Relaxed point defects in ZnGeO3 (R-3)

Each is one defect in a periodic cell, named by the atoms that it adds and removes. Nearby atoms may have rearranged, and its site needn't be the most stable one. Unless it was free, the lattice is the bulk crystal's, which may come from another functional.

One O vacancy (Ge16O47Zn16, charge +2), loosely relaxed in r2SCAN:
79
Lattice="-4.9663 -8.602 0 -9.9327 0 0 -4.9663 -2.8673 -9.2344" pbc="T T T"
Ge -14.872 -8.599 -9.107
Ge -9.899 -8.626 -9.089
Ge -7.421 -4.297 -9.111
Ge -12.392 -4.318 -9.044
O -13.871 -9.884 -8.177
O -16.478 -8.812 -8.169
O -11.52 -8.789 -8.187
O -14.244 -7.096 -8.18
O -9.196 -7.115 -8.226
O -6.461 -5.616 -8.198
O -14.032 -4.491 -8.161
O -9.056 -4.508 -8.188
O -6.789 -2.8 -8.178
O -8.925 -9.931 -8.147
O -11.385 -5.627 -8.117
O -11.722 -2.836 -8.098
Zn -9.848 -2.828 -7.512
Zn -12.423 -7.199 -7.435
Zn -7.359 -7.201 -7.406
Zn -4.967 -2.864 -7.404
Zn -9.833 -5.957 -6.653
Zn -12.439 -10.035 -6.486
Zn -14.909 -5.701 -6.492
Zn -17.397 -10.059 -6.422
O -15.537 -10.122 -5.674
O -10.629 -10.093 -5.682
O -13.288 -8.399 -5.701
O -8.331 -8.427 -5.684
O -15.904 -7.255 -5.704
O -10.92 -7.265 -5.688
O -13.062 -5.751 -5.682
O -8.153 -5.811 -5.691
O -5.879 -4.109 -5.672
O -13.434 -3.012 -5.651
O -8.557 -3.038 -5.736
Ge -9.952 -8.596 -4.758
Ge -14.916 -8.537 -4.782
Ge -7.505 -4.327 -4.777
Ge -12.665 -4.328 -4.596
Ge -12.424 -7.167 -4.49
Ge -7.487 -7.18 -4.479
Ge -5.074 -2.838 -4.469
Ge -9.838 -2.711 -4.379
O -11.529 -3.093 -3.766
O -11.455 -8.459 -3.565
O -6.487 -8.494 -3.586
O -9.099 -7.356 -3.552
O -14.057 -7.303 -3.588
O -6.859 -5.664 -3.564
O -11.786 -5.637 -3.569
O -9.045 -4.182 -3.618
O -6.696 -3.036 -3.57
O -4.346 -1.372 -3.557
O -4.124 -4.145 -3.457
O -9.238 -1.267 -3.51
Zn -9.944 -5.741 -2.763
Zn -2.498 -1.443 -2.792
Zn -5.048 -5.773 -2.744
Zn -7.397 -1.388 -2.692
Zn -14.861 -8.605 -1.814
Zn -9.904 -8.597 -1.843
Zn -7.432 -4.3 -1.829
Zn -12.416 -4.347 -1.683
O -8.082 -8.67 -1.065
O -10.77 -6.999 -1.05
O -5.797 -6.991 -1.078
O -13.372 -5.899 -1.053
O -8.407 -5.852 -1.079
O -10.562 -4.368 -1.084
O -5.606 -4.379 -1.052
O -3.314 -2.669 -1.111
O -10.891 -1.568 -1.105
O -13.033 -8.685 -1.013
O -8.275 -2.691 -1.04
O -5.928 -1.551 -1.044
Ge -7.42 -7.163 -0.164
Ge -9.912 -2.863 -0.152
Ge -4.938 -2.873 -0.191
Ge -12.382 -7.187 -0.108

One Zn vacancy (Ge16O48Zn15, charge -1, atomic moments summing to 0.9 μB), relaxed in r2SCAN:
79
Lattice="-4.9663 -8.602 0 -9.9327 0 0 -4.9663 -2.8673 -9.2344" pbc="T T T"
Ge -14.905 -8.604 -9.118
Ge -9.922 -8.615 -9.063
Ge -12.427 -4.299 -9.076
Ge -7.445 -4.284 -9.066
O -13.952 -9.915 -8.205
O -8.917 -9.892 -8.203
O -16.519 -8.766 -8.209
O -11.567 -8.782 -8.183
O -14.243 -7.116 -8.207
O -11.451 -5.633 -8.157
O -6.478 -5.621 -8.179
O -14.03 -4.545 -8.2
O -9.089 -4.472 -8.151
O -11.762 -2.794 -8.181
O -6.847 -2.773 -8.2
O -9.269 -7.097 -8.149
Zn -12.446 -7.19 -7.377
Zn -7.42 -7.177 -7.375
Zn -9.945 -2.833 -7.377
Zn -12.257 -10.159 -6.547
Zn -17.572 -10.119 -6.546
Zn -9.935 -5.74 -6.451
Zn -14.885 -5.54 -6.541
O -15.615 -10.112 -5.699
O -13.244 -8.475 -5.698
O -8.295 -8.424 -5.678
O -10.899 -7.289 -5.664
O -15.849 -7.236 -5.698
O -13.08 -5.821 -5.679
O -8.108 -5.797 -5.659
O -10.795 -4.132 -5.66
O -8.43 -2.975 -5.674
O -10.57 -10.065 -5.615
O -5.87 -4.123 -5.612
O -13.365 -3.027 -5.614
Ge -14.905 -8.604 -4.816
Ge -9.921 -8.601 -4.73
Ge -12.42 -4.322 -4.731
Ge -7.46 -4.294 -4.725
Ge -12.42 -7.191 -4.488
Ge -7.432 -7.165 -4.486
Ge -9.953 -2.859 -4.489
Ge -4.97 -2.866 -4.531
O -6.463 -8.479 -3.576
O -14.046 -7.366 -3.579
O -9.061 -7.346 -3.559
O -11.766 -5.685 -3.556
O -8.975 -4.172 -3.554
O -9.294 -1.358 -3.58
O -11.442 -8.47 -3.524
O -6.813 -5.674 -3.517
O -4.006 -4.193 -3.531
O -11.554 -3.06 -3.525
O -6.594 -3.042 -3.528
O -4.305 -1.372 -3.529
Zn -9.932 -5.737 -2.786
Zn -4.962 -5.743 -2.775
Zn -7.46 -1.435 -2.782
Zn -2.481 -1.421 -2.777
Zn -14.898 -8.612 -1.834
Zn -9.948 -8.624 -1.833
Zn -12.428 -4.281 -1.833
Zn -7.428 -4.302 -1.829
O -13.061 -8.68 -1.082
O -8.108 -8.68 -1.103
O -10.798 -6.987 -1.088
O -5.816 -6.988 -1.07
O -8.42 -5.86 -1.086
O -13.399 -5.844 -1.105
O -10.585 -4.365 -1.089
O -8.303 -2.683 -1.101
O -10.917 -1.552 -1.076
O -5.616 -4.375 -1.031
O -3.343 -2.683 -1.029
O -5.94 -1.561 -1.036
Ge -12.428 -7.162 -0.162
Ge -7.459 -7.184 -0.153
Ge -9.93 -2.863 -0.16
Ge -4.965 -2.868 -0.115

One Ge vacancy (Ge15O48Zn16, charge -4), relaxed in r2SCAN:
79
Lattice="-4.9663 -8.602 0 -9.9327 0 0 -4.9663 -2.8673 -9.2344" pbc="T T T"
Ge -14.9 -8.605 -9.104
Ge -9.912 -8.626 -9.101
Ge -12.444 -4.309 -9.102
Ge -7.438 -4.274 -9.101
O -13.926 -9.911 -8.163
O -8.961 -9.946 -8.181
O -16.517 -8.788 -8.163
O -11.568 -8.744 -8.227
O -14.252 -7.108 -8.163
O -9.277 -7.111 -8.164
O -11.448 -5.616 -8.164
O -6.504 -5.649 -8.228
O -14.06 -4.47 -8.181
O -9.066 -4.481 -8.163
O -11.719 -2.813 -8.228
O -6.77 -2.79 -8.179
Zn -12.394 -7.161 -7.362
Zn -7.465 -7.152 -7.363
Zn -9.934 -2.891 -7.364
Zn -4.964 -2.869 -6.938
Zn -17.351 -10.022 -6.437
Zn -12.447 -10.023 -6.436
Zn -14.898 -5.776 -6.438
Zn -9.931 -5.738 -6.34
O -10.664 -9.974 -5.834
O -5.9 -4.254 -5.839
O -13.236 -2.987 -5.836
O -15.506 -10.098 -5.697
O -13.302 -8.386 -5.696
O -8.311 -8.434 -5.681
O -15.888 -7.334 -5.697
O -10.917 -7.291 -5.69
O -13.076 -5.795 -5.679
O -8.092 -5.814 -5.691
O -10.786 -4.11 -5.689
O -8.412 -2.986 -5.682
Ge -9.958 -8.748 -4.754
Ge -7.31 -4.253 -4.755
Ge -12.526 -4.207 -4.755
Ge -14.897 -8.605 -4.744
Ge -7.488 -7.176 -4.487
Ge -12.399 -7.135 -4.485
Ge -9.91 -2.901 -4.486
O -11.498 -8.469 -3.568
O -6.483 -8.504 -3.563
O -14.052 -7.338 -3.564
O -9.092 -7.289 -3.596
O -11.7 -5.684 -3.595
O -6.78 -5.727 -3.573
O -9.001 -4.23 -3.595
O -11.515 -3.008 -3.57
O -9.258 -1.366 -3.563
O -3.817 -4.219 -3.416
O -6.706 -3.186 -3.418
O -4.371 -1.197 -3.413
Zn -4.955 -5.621 -2.899
Zn -7.352 -1.502 -2.899
Zn -2.589 -1.482 -2.896
Zn -9.931 -5.734 -2.796
Zn -14.899 -8.605 -1.85
Zn -9.918 -8.633 -1.889
Zn -12.446 -4.302 -1.891
Zn -7.427 -4.276 -1.893
O -13.07 -8.676 -1.08
O -10.779 -7.005 -1.054
O -5.82 -6.987 -1.078
O -8.413 -5.835 -1.054
O -10.604 -4.372 -1.055
O -10.908 -1.55 -1.08
O -8.104 -8.638 -1.037
O -13.359 -5.869 -1.04
O -5.593 -4.38 -1.04
O -8.334 -2.707 -1.038
O -3.342 -2.661 -1.039
O -5.959 -1.57 -1.039
Ge -12.423 -7.191 -0.128
Ge -7.427 -7.166 -0.127
Ge -9.945 -2.851 -0.129
Ge -4.963 -2.869 -0.128

One Ge vacancy (Ge15O48Zn16, charge -3, atomic moments summing to 0.9 μB), loosely relaxed in r2SCAN:
79
Lattice="-4.9663 -8.602 0 -9.9327 0 0 -4.9663 -2.8673 -9.2344" pbc="T T T"
Ge -14.9 -8.605 -9.096
Ge -9.918 -8.626 -9.101
Ge -12.443 -4.308 -9.1
Ge -7.439 -4.277 -9.098
O -13.925 -9.912 -8.161
O -8.964 -9.945 -8.181
O -16.52 -8.789 -8.162
O -11.569 -8.748 -8.221
O -14.255 -7.106 -8.162
O -9.279 -7.109 -8.171
O -11.447 -5.616 -8.17
O -6.502 -5.647 -8.224
O -14.062 -4.468 -8.184
O -9.069 -4.483 -8.168
O -11.724 -2.812 -8.222
O -6.771 -2.792 -8.18
Zn -12.399 -7.161 -7.374
Zn -7.465 -7.153 -7.373
Zn -9.934 -2.889 -7.372
Zn -4.962 -2.873 -6.967
Zn -17.347 -10.016 -6.448
Zn -12.449 -10.024 -6.448
Zn -14.894 -5.78 -6.444
Zn -9.932 -5.736 -6.377
O -10.663 -9.993 -5.82
O -5.883 -4.248 -5.822
O -13.237 -2.983 -5.826
O -15.507 -10.099 -5.693
O -13.297 -8.388 -5.692
O -8.317 -8.434 -5.673
O -15.89 -7.332 -5.694
O -10.915 -7.286 -5.691
O -13.072 -5.794 -5.677
O -8.102 -5.821 -5.685
O -10.782 -4.116 -5.678
O -8.411 -2.991 -5.68
Ge -9.971 -8.725 -4.782
Ge -7.322 -4.271 -4.781
Ge -12.508 -4.217 -4.76
Ge -14.897 -8.603 -4.745
Ge -7.48 -7.181 -4.486
Ge -12.405 -7.137 -4.485
Ge -9.907 -2.892 -4.487
O -11.485 -8.47 -3.571
O -6.485 -8.504 -3.559
O -14.052 -7.338 -3.561
O -9.096 -7.313 -3.578
O -11.705 -5.682 -3.589
O -6.786 -5.716 -3.572
O -8.976 -4.225 -3.585
O -11.511 -3.018 -3.568
O -9.259 -1.365 -3.561
O -3.819 -4.219 -3.419
O -6.729 -3.167 -3.427
O -4.348 -1.184 -3.42
Zn -4.958 -5.633 -2.884
Zn -7.374 -1.471 -2.869
Zn -2.551 -1.486 -2.864
Zn -9.932 -5.733 -2.781
Zn -9.926 -8.622 -1.87
Zn -12.441 -4.303 -1.879
Zn -7.433 -4.288 -1.882
Zn -14.899 -8.603 -1.84
O -13.067 -8.677 -1.081
O -10.78 -7.001 -1.055
O -5.823 -6.985 -1.08
O -8.418 -5.838 -1.056
O -10.601 -4.375 -1.061
O -5.599 -4.378 -1.051
O -10.909 -1.552 -1.08
O -5.957 -1.566 -1.05
O -8.108 -8.642 -1.041
O -13.364 -5.867 -1.042
O -8.328 -2.708 -1.043
O -3.343 -2.661 -1.048
Ge -12.425 -7.189 -0.129
Ge -7.428 -7.166 -0.129
Ge -9.943 -2.853 -0.132
Ge -4.965 -2.869 -0.135

One interstitial O atom (Ge16O49Zn16, charge -2), loosely relaxed in r2SCAN:
81
Lattice="-4.9663 -8.602 0 -9.9327 0 0 -4.9663 -2.8673 -9.2344" pbc="T T T"
Ge -14.931 -8.599 -9.089
Ge -9.949 -8.584 -9.098
Ge -12.439 -4.299 -9.065
Ge -7.445 -4.26 -9.042
O -6.56 -5.763 -8.393
O -6.795 -2.67 -8.324
O -13.941 -9.896 -8.192
O -11.585 -8.737 -8.198
O -14.275 -7.095 -8.182
O -9.284 -7.088 -8.156
O -14.062 -4.496 -8.166
O -9.01 -9.931 -8.132
O -16.543 -8.767 -8.142
O -11.452 -5.605 -8.144
O -9.077 -4.451 -8.13
O -11.798 -2.8 -8.105
Zn -12.465 -7.15 -7.379
Zn -9.924 -2.831 -7.358
Zn -7.449 -7.147 -7.303
Zn -5.044 -2.887 -7.307
O -6.422 -4.14 -6.554
Zn -12.369 -10.054 -6.502
Zn -17.402 -10.106 -6.389
Zn -9.951 -5.758 -6.412
Zn -14.942 -5.599 -6.375
O -15.545 -10.086 -5.694
O -13.266 -8.421 -5.695
O -10.891 -7.366 -5.696
O -13.003 -5.799 -5.65
O -10.763 -4.123 -5.673
O -8.433 -2.925 -5.686
O -10.564 -10.212 -5.608
O -8.309 -8.49 -5.632
O -15.89 -7.278 -5.649
O -8.139 -5.895 -5.635
O -13.378 -3.049 -5.56
Ge -7.281 -4.328 -4.931
Ge -14.896 -8.588 -4.768
Ge -9.944 -8.678 -4.738
O -5.357 -4.691 -4.636
Ge -12.319 -4.318 -4.646
Ge -12.392 -7.183 -4.483
Ge -9.849 -2.852 -4.482
Ge -7.488 -7.207 -4.402
Ge -4.853 -2.958 -4.253
O -11.46 -8.521 -3.552
O -14.024 -7.34 -3.554
O -11.652 -5.736 -3.568
O -8.883 -4.164 -3.61
O -11.421 -3.01 -3.556
O -9.254 -1.324 -3.56
O -6.462 -8.521 -3.545
O -9.137 -7.417 -3.533
O -6.597 -3.009 -3.542
O -4.287 -1.376 -3.479
O -7 -5.794 -3.367
O -3.657 -4.07 -3.223
Zn -5.001 -5.671 -2.914
Zn -9.836 -5.686 -2.81
Zn -7.465 -1.432 -2.753
Zn -2.431 -1.475 -2.717
Zn -7.432 -4.286 -1.941
Zn -9.951 -8.579 -1.832
Zn -14.899 -8.548 -1.843
Zn -12.419 -4.264 -1.638
O -8.125 -8.642 -1.105
O -5.822 -6.918 -1.105
O -8.468 -5.814 -1.075
O -10.557 -4.387 -1.123
O -5.619 -4.322 -1.051
O -8.303 -2.685 -1.059
O -10.888 -1.51 -1.066
O -13.084 -8.66 -1.019
O -10.829 -7.005 -1.005
O -13.383 -5.856 -0.997
O -3.377 -2.595 -1.035
O -5.958 -1.518 -1.015
Ge -7.473 -7.119 -0.225
Ge -9.942 -2.87 -0.161
Ge -12.442 -7.167 -0.074
Ge -4.97 -2.837 -0.106

One interstitial O atom (Ge16O49Zn16, charge -1, atomic moments summing to 0.9 μB), loosely relaxed in r2SCAN:
81
Lattice="-4.9663 -8.602 0 -9.9327 0 0 -4.9663 -2.8673 -9.2344" pbc="T T T"
Ge -14.922 -8.602 -9.073
Ge -9.947 -8.594 -9.1
Ge -12.436 -4.299 -9.069
Ge -7.468 -4.279 -9.101
O -6.536 -5.694 -8.314
O -6.812 -2.744 -8.265
O -13.937 -9.905 -8.165
O -11.572 -8.772 -8.17
O -14.268 -7.087 -8.166
O -9.291 -7.094 -8.16
O -11.457 -5.611 -8.153
O -14.068 -4.488 -8.165
O -8.987 -9.915 -8.138
O -16.539 -8.772 -8.144
O -9.082 -4.465 -8.147
O -11.791 -2.801 -8.122
Zn -12.433 -7.168 -7.382
Zn -9.932 -2.852 -7.363
Zn -4.996 -2.846 -7.357
Zn -7.458 -7.152 -7.336
Zn -12.376 -10.053 -6.452
Zn -14.885 -5.697 -6.471
Zn -17.388 -10.078 -6.406
Zn -9.948 -5.753 -6.425
O -6.341 -4.056 -6.396
O -15.547 -10.087 -5.678
O -13.265 -8.42 -5.683
O -15.89 -7.279 -5.662
O -10.886 -7.349 -5.684
O -12.99 -5.807 -5.663
O -10.763 -4.12 -5.667
O -8.439 -2.945 -5.66
O -10.552 -10.188 -5.61
O -8.304 -8.462 -5.641
O -8.128 -5.856 -5.633
O -13.368 -3.026 -5.586
Ge -14.895 -8.586 -4.763
O -5.327 -4.664 -4.802
Ge -7.371 -4.319 -4.817
Ge -9.931 -8.648 -4.735
Ge -12.34 -4.321 -4.676
Ge -12.391 -7.18 -4.475
Ge -9.882 -2.849 -4.469
Ge -7.474 -7.192 -4.421
Ge -4.86 -2.915 -4.312
O -14.032 -7.327 -3.559
O -11.681 -5.719 -3.554
O -8.914 -4.16 -3.565
O -6.583 -3.035 -3.562
O -9.26 -1.329 -3.55
O -11.45 -8.515 -3.546
O -6.461 -8.496 -3.541
O -9.11 -7.392 -3.531
O -11.462 -3.029 -3.545
O -4.283 -1.365 -3.486
O -6.953 -5.737 -3.405
O -3.74 -4.1 -3.275
Zn -4.999 -5.668 -2.915
Zn -9.871 -5.705 -2.782
Zn -7.456 -1.444 -2.759
Zn -2.431 -1.46 -2.748
Zn -7.454 -4.301 -1.87
Zn -14.896 -8.554 -1.843
Zn -9.953 -8.589 -1.828
Zn -12.428 -4.291 -1.702
O -8.126 -8.648 -1.088
O -5.836 -6.948 -1.076
O -10.573 -4.383 -1.091
O -5.628 -4.343 -1.051
O -8.312 -2.682 -1.056
O -10.903 -1.524 -1.082
O -13.083 -8.663 -1.025
O -10.815 -6.998 -1.015
O -13.393 -5.866 -1.016
O -8.456 -5.83 -1.046
O -3.375 -2.634 -1.046
O -5.961 -1.537 -1.032
Ge -7.47 -7.145 -0.172
Ge -9.952 -2.864 -0.164
Ge -12.432 -7.167 -0.093
Ge -4.979 -2.851 -0.113

One interstitial Zn atom (Ge16O48Zn17, charge +2), relaxed in r2SCAN:
81
Lattice="-4.9663 -8.602 0 -9.9327 0 0 -4.9663 -2.8673 -9.2344" pbc="T T T"
Ge -14.898 -8.603 -9.076
Ge -9.943 -8.604 -9.098
Ge -9.93 -5.735 -9.057
Ge -12.41 -4.291 -9.097
Ge -7.442 -4.311 -9.097
O -13.928 -9.933 -8.181
O -8.948 -9.911 -8.204
O -16.533 -8.772 -8.181
O -11.57 -8.782 -8.209
O -14.227 -7.099 -8.183
O -6.471 -5.632 -8.207
O -14.039 -4.497 -8.205
O -11.752 -2.79 -8.207
O -6.805 -2.796 -8.205
O -9.298 -7.158 -8.067
O -11.48 -5.572 -8.066
O -9.014 -4.472 -8.068
Zn -4.964 -2.867 -7.608
Zn -12.417 -7.196 -7.362
Zn -7.424 -7.158 -7.361
Zn -9.953 -2.847 -7.362
Zn -17.38 -10.009 -6.492
Zn -12.441 -10.048 -6.494
Zn -14.877 -5.756 -6.494
Zn -9.934 -5.737 -6.251
O -10.567 -10.047 -5.79
O -5.884 -4.133 -5.79
O -13.351 -3.033 -5.792
O -15.569 -10.107 -5.674
O -13.264 -8.433 -5.674
O -15.868 -7.272 -5.674
O -10.916 -7.295 -5.652
O -13.077 -5.815 -5.65
O -8.093 -5.807 -5.65
O -10.791 -4.107 -5.652
O -8.294 -8.423 -5.648
O -8.427 -2.972 -5.649
Ge -14.899 -8.603 -4.78
Ge -9.92 -8.602 -4.758
Ge -12.42 -4.313 -4.76
Ge -7.455 -4.292 -4.759
Ge -4.968 -2.87 -4.802
Ge -12.41 -7.185 -4.46
Ge -7.441 -7.157 -4.459
Ge -9.949 -2.867 -4.46
O -4.094 -4.179 -3.637
O -6.533 -2.965 -3.637
O -4.268 -1.458 -3.637
O -11.407 -8.513 -3.536
O -6.449 -8.436 -3.545
O -14.011 -7.401 -3.545
O -9.071 -7.37 -3.536
O -11.78 -5.663 -3.537
O -6.79 -5.623 -3.536
O -8.944 -4.169 -3.536
O -11.6 -3.068 -3.537
O -9.337 -1.368 -3.544
Zn -4.954 -5.835 -2.817
Zn -9.931 -5.733 -2.787
Zn -7.54 -1.393 -2.819
Zn -2.405 -1.375 -2.819
Zn -4.963 -2.869 -2.312
Zn -14.898 -8.605 -1.834
Zn -9.944 -8.504 -1.804
Zn -7.527 -4.361 -1.801
Zn -12.322 -4.344 -1.805
O -13.05 -8.675 -1.085
O -8.109 -8.716 -1.086
O -5.827 -6.969 -1.086
O -10.819 -6.937 -1.077
O -8.449 -5.903 -1.077
O -13.423 -5.825 -1.086
O -10.526 -4.368 -1.077
O -8.264 -2.668 -1.086
O -10.921 -1.567 -1.087
O -5.662 -4.279 -0.987
O -3.397 -2.772 -0.986
O -5.838 -1.559 -0.987
Ge -12.42 -7.154 -0.161
Ge -7.456 -7.182 -0.163
Ge -9.916 -2.87 -0.162

One interstitial Ge atom (Ge17O48Zn16, charge +4), loosely relaxed in r2SCAN:
81
Lattice="-4.9663 -8.602 0 -9.9327 0 0 -4.9663 -2.8673 -9.2344" pbc="T T T"
Ge -14.898 -8.604 -9.06
Ge -9.906 -8.646 -9.086
Ge -12.467 -4.304 -9.085
Ge -7.423 -4.257 -9.085
Ge -9.932 -5.735 -9.015
O -11.55 -8.734 -8.253
O -6.522 -5.636 -8.251
O -13.91 -9.923 -8.17
O -8.922 -9.932 -8.182
O -16.533 -8.795 -8.17
O -14.249 -7.087 -8.172
O -14.072 -4.51 -8.182
O -11.723 -2.834 -8.25
O -6.801 -2.762 -8.183
O -9.293 -7.173 -8.102
O -11.496 -5.57 -8.103
O -9.004 -4.463 -8.104
Zn -4.965 -2.867 -7.644
Zn -12.438 -7.204 -7.362
Zn -7.41 -7.169 -7.364
Zn -9.951 -2.835 -7.363
Zn -17.358 -10.002 -6.492
Zn -12.457 -10.038 -6.492
Zn -14.879 -5.769 -6.491
Zn -9.934 -5.736 -6.213
O -10.572 -10.032 -5.756
O -5.895 -4.141 -5.754
O -13.334 -3.034 -5.757
O -15.547 -10.118 -5.684
O -13.263 -8.41 -5.686
O -15.886 -7.282 -5.686
O -10.941 -7.273 -5.674
O -8.098 -5.842 -5.673
O -10.76 -4.095 -5.671
O -8.315 -8.471 -5.605
O -13.106 -5.771 -5.605
O -8.377 -2.969 -5.606
Ge -14.898 -8.602 -4.796
Ge -9.958 -8.56 -4.771
Ge -12.366 -4.299 -4.768
Ge -7.475 -4.348 -4.771
Ge -4.966 -2.868 -4.845
Ge -12.427 -7.165 -4.459
Ge -7.448 -7.182 -4.459
Ge -9.925 -2.86 -4.457
O -11.404 -8.495 -3.543
O -6.439 -8.431 -3.545
O -14.012 -7.41 -3.545
O -9.082 -7.383 -3.533
O -11.785 -5.647 -3.532
O -6.806 -5.632 -3.545
O -8.927 -4.172 -3.531
O -4.174 -4.123 -3.507
O -11.585 -3.077 -3.541
O -6.44 -2.923 -3.508
O -4.273 -1.556 -3.507
O -9.342 -1.361 -3.544
Zn -4.991 -5.887 -2.817
Zn -9.931 -5.733 -2.782
Zn -2.34 -1.377 -2.818
Zn -7.564 -1.337 -2.817
Ge -4.964 -2.868 -2.313
Zn -14.897 -8.605 -1.841
Zn -9.908 -8.451 -1.804
Zn -12.297 -4.402 -1.804
Zn -7.592 -4.358 -1.801
O -13.045 -8.692 -1.088
O -8.091 -8.708 -1.078
O -5.816 -6.957 -1.09
O -10.818 -6.929 -1.076
O -8.459 -5.908 -1.079
O -13.426 -5.845 -1.078
O -10.52 -4.375 -1.079
O -5.656 -4.181 -1.12
O -3.488 -2.815 -1.117
O -8.279 -2.657 -1.08
O -10.936 -1.562 -1.09
O -5.754 -1.616 -1.119
Ge -12.403 -7.173 -0.161
Ge -7.45 -7.156 -0.164
Ge -9.941 -2.876 -0.164

One interstitial Ge atom (Ge17O48Zn16, charge +2), loosely relaxed in r2SCAN:
81
Lattice="-4.9663 -8.602 0 -9.9327 0 0 -4.9663 -2.8673 -9.2344" pbc="T T T"
Ge -14.903 -8.619 -9.091
Ge -9.976 -8.622 -9.062
Ge -12.404 -4.282 -9.068
Ge -7.431 -4.349 -9.073
Ge -9.938 -5.75 -8.978
O -13.954 -9.963 -8.204
O -8.954 -9.916 -8.209
O -16.541 -8.763 -8.207
O -11.603 -8.838 -8.171
O -14.213 -7.122 -8.206
O -6.435 -5.658 -8.191
O -14.037 -4.512 -8.215
O -11.771 -2.763 -8.181
O -6.813 -2.824 -8.21
O -9.312 -7.186 -8.012
O -11.491 -5.562 -8.009
O -8.996 -4.495 -8.021
Zn -4.968 -2.879 -7.648
Zn -12.42 -7.213 -7.366
Zn -7.423 -7.17 -7.356
Zn -9.957 -2.868 -7.364
Zn -12.445 -10.065 -6.494
Zn -17.387 -10.025 -6.501
Zn -14.877 -5.77 -6.503
Zn -9.94 -5.759 -6.214
O -5.908 -4.148 -5.851
O -10.55 -10.049 -5.85
O -13.349 -3.069 -5.848
O -15.599 -10.112 -5.656
O -13.27 -8.473 -5.658
O -8.271 -8.411 -5.67
O -15.856 -7.273 -5.657
O -13.067 -5.874 -5.684
O -8.093 -5.818 -5.651
O -10.804 -4.126 -5.654
O -8.483 -2.982 -5.693
O -10.917 -7.324 -5.65
Ge -4.975 -2.889 -4.887
Ge -14.906 -8.62 -4.772
Ge -9.901 -8.619 -4.789
Ge -12.435 -4.355 -4.799
Ge -7.479 -4.283 -4.803
Ge -12.407 -7.224 -4.46
Ge -7.436 -7.153 -4.455
Ge -9.979 -2.881 -4.464
O -4.12 -4.257 -3.764
O -6.595 -2.921 -3.787
O -4.215 -1.467 -3.741
O -11.791 -5.69 -3.553
O -8.956 -4.179 -3.555
O -11.388 -8.554 -3.535
O -6.448 -8.424 -3.53
O -14.001 -7.434 -3.533
O -9.07 -7.382 -3.545
O -6.793 -5.599 -3.534
O -11.637 -3.1 -3.537
O -9.369 -1.392 -3.534
Zn -4.957 -5.874 -2.828
Zn -9.943 -5.746 -2.809
Zn -7.574 -1.409 -2.824
Zn -2.389 -1.376 -2.832
Ge -4.981 -2.894 -2.312
Zn -14.906 -8.618 -1.82
Zn -9.949 -8.496 -1.805
Zn -12.306 -4.364 -1.803
Zn -7.552 -4.404 -1.805
O -8.115 -8.764 -1.093
O -13.053 -8.681 -1.078
O -5.84 -6.985 -1.077
O -10.841 -6.937 -1.097
O -8.459 -5.948 -1.09
O -13.457 -5.817 -1.094
O -10.507 -4.38 -1.101
O -8.233 -2.674 -1.096
O -10.919 -1.592 -1.087
O -3.365 -2.834 -0.883
O -5.818 -1.509 -0.869
O -5.748 -4.313 -0.845
Ge -7.472 -7.219 -0.164
Ge -12.435 -7.148 -0.171
Ge -9.896 -2.889 -0.175

One interstitial Ge atom (Ge17O48Zn16, charge +3, atomic moments summing to 0.9 μB), loosely relaxed in r2SCAN:
81
Lattice="-4.9663 -8.602 0 -9.9327 0 0 -4.9663 -2.8673 -9.2344" pbc="T T T"
Ge -14.905 -8.619 -9.074
Ge -9.945 -8.634 -9.093
Ge -12.433 -4.305 -9.091
Ge -7.438 -4.314 -9.092
Ge -9.938 -5.75 -8.993
O -13.934 -9.95 -8.186
O -8.946 -9.928 -8.204
O -16.542 -8.79 -8.186
O -11.578 -8.788 -8.222
O -14.238 -7.112 -8.187
O -6.487 -5.654 -8.224
O -14.054 -4.52 -8.204
O -11.751 -2.81 -8.221
O -6.813 -2.802 -8.205
O -9.306 -7.187 -8.062
O -11.499 -5.58 -8.062
O -9.009 -4.482 -8.065
Zn -4.969 -2.881 -7.664
Zn -12.435 -7.216 -7.36
Zn -7.423 -7.179 -7.359
Zn -9.959 -2.855 -7.358
Zn -12.452 -10.06 -6.502
Zn -17.376 -10.023 -6.503
Zn -14.882 -5.78 -6.503
Zn -9.937 -5.757 -6.2
O -10.568 -10.052 -5.799
O -5.9 -4.155 -5.801
O -13.343 -3.058 -5.801
O -15.573 -10.126 -5.676
O -13.267 -8.449 -5.678
O -15.875 -7.288 -5.678
O -10.929 -7.311 -5.658
O -8.095 -5.835 -5.66
O -10.787 -4.119 -5.661
O -8.298 -8.452 -5.637
O -13.09 -5.828 -5.642
O -8.424 -2.985 -5.642
Ge -4.972 -2.888 -4.869
Ge -14.904 -8.619 -4.79
Ge -9.931 -8.605 -4.768
Ge -12.407 -4.333 -4.773
Ge -7.471 -4.322 -4.773
Ge -12.419 -7.203 -4.46
Ge -7.445 -7.177 -4.46
Ge -9.951 -2.881 -4.461
O -4.137 -4.187 -3.624
O -6.514 -2.952 -3.63
O -4.257 -1.513 -3.621
O -11.402 -8.533 -3.537
O -6.444 -8.436 -3.543
O -14.009 -7.431 -3.544
O -9.078 -7.39 -3.537
O -11.788 -5.678 -3.541
O -6.802 -5.631 -3.539
O -8.944 -4.186 -3.539
O -11.609 -3.095 -3.538
O -9.36 -1.384 -3.544
Zn -4.975 -5.89 -2.83
Zn -9.939 -5.749 -2.791
Zn -7.578 -1.381 -2.828
Zn -2.363 -1.38 -2.831
Ge -4.97 -2.883 -2.316
Zn -14.906 -8.618 -1.835
Zn -9.935 -8.48 -1.802
Zn -12.304 -4.392 -1.804
Zn -7.575 -4.386 -1.804
O -13.055 -8.694 -1.089
O -8.108 -8.74 -1.091
O -5.833 -6.979 -1.091
O -10.833 -6.941 -1.085
O -8.464 -5.931 -1.085
O -13.442 -5.843 -1.092
O -10.519 -4.386 -1.087
O -8.266 -2.675 -1.092
O -10.932 -1.583 -1.092
O -5.684 -4.257 -1.005
O -3.432 -2.817 -1.004
O -5.805 -1.583 -1.006
Ge -12.424 -7.17 -0.169
Ge -7.465 -7.193 -0.169
Ge -9.925 -2.889 -0.17
